Relaxed structures: In0.625Al0.1875Ga0.1875As/In0.5Al0.5As0.75P0.25 on InP(001)

Each layer is strained to the substrate's lattice, and an alloy is one quasirandom cell.

A superlattice of the two layers (Al17As43Ga4In27P5), relaxed in r2SCAN:
96
Lattice="8.3226 0 0 0 8.3226 0 0 0 35.1114" pbc="T T T"
Ga 4.203 4.194 0.736
Al 4.186 8.298 0.749
In 8.278 4.197 0.777
In 8.285 8.285 0.754
As 2.187 0.011 2.148
As 2.197 4.152 2.144
As 6.119 4.273 2.273
As 6.119 8.207 2.257
In 2.173 2.083 3.743
In 6.172 2.076 3.711
In 2.158 6.242 3.708
Al 6.165 6.244 3.735
As 8.23 6.241 5.058
As 8.316 2.081 5.181
As 4.255 6.25 5.3
As 4.195 2.081 5.422
Ga 4.197 4.202 6.715
In 8.287 4.201 6.693
Al 4.19 8.291 6.716
In 8.283 8.283 6.695
As 2.183 4.174 8.103
As 2.182 8.313 8.099
As 6.138 4.258 8.217
As 6.127 8.223 8.213
In 2.168 2.081 9.678
In 6.175 2.078 9.679
In 2.149 6.245 9.679
Ga 6.165 6.242 9.678
As 8.221 6.247 11.018
As 0.002 2.073 11.132
As 4.256 6.25 11.256
As 4.183 2.081 11.37
In 8.289 4.198 12.629
Ga 4.199 4.199 12.667
Al 4.197 8.296 12.675
In 8.281 8.284 12.656
As 2.172 4.182 14.049
As 2.183 8.302 14.06
As 6.152 4.255 14.155
As 6.13 8.228 14.183
In 2.144 2.084 15.618
In 6.196 2.092 15.642
Al 6.192 6.229 15.617
In 2.141 6.238 15.65
As 8.211 6.251 17.007
As 0.012 2.065 17.125
As 4.289 6.156 17.166
As 4.164 2.162 17.278
Al 4.197 4.192 18.641
In 8.286 4.195 18.624
In 4.227 8.287 18.71
In 8.249 8.282 18.666
As 2.185 4.275 20.046
As 6.135 4.158 20.148
As 2.067 8.221 20.176
P 6.25 0 20.266
Al 6.214 2.062 21.509
Al 2.115 6.21 21.55
Al 6.218 6.258 21.493
In 2.121 2.122 21.57
As 8.305 6.131 22.814
As 8.196 2.183 22.933
As 4.191 6.247 22.924
As 4.304 2.072 23.057
Al 4.25 4.204 24.336
Al 8.234 4.197 24.322
In 8.251 8.282 24.329
Al 4.245 8.275 24.358
As 2.074 4.175 25.558
P 6.248 4.286 25.682
As 2.185 8.311 25.681
P 6.14 8.203 25.793
In 6.208 2.114 27.092
Al 6.254 6.213 27.126
In 2.114 2.118 27.173
In 2.066 6.207 27.214
P 8.182 6.243 28.527
As 8.295 2.07 28.646
As 4.296 6.126 28.624
As 4.189 2.187 28.75
Al 4.206 4.199 30.136
In 8.26 4.234 30.103
In 8.225 8.241 30.126
In 4.234 8.28 30.131
As 2.173 4.282 31.511
As 2.078 8.211 31.592
As 6.131 4.17 31.66
P 6.221 8.312 31.726
Al 6.198 2.046 32.981
In 2.122 2.105 33.001
Al 2.126 6.226 33.004
Al 6.194 6.274 32.993
As 8.318 6.229 34.249
As 8.206 2.089 34.36
As 4.165 6.255 34.432
As 4.278 2.074 34.525
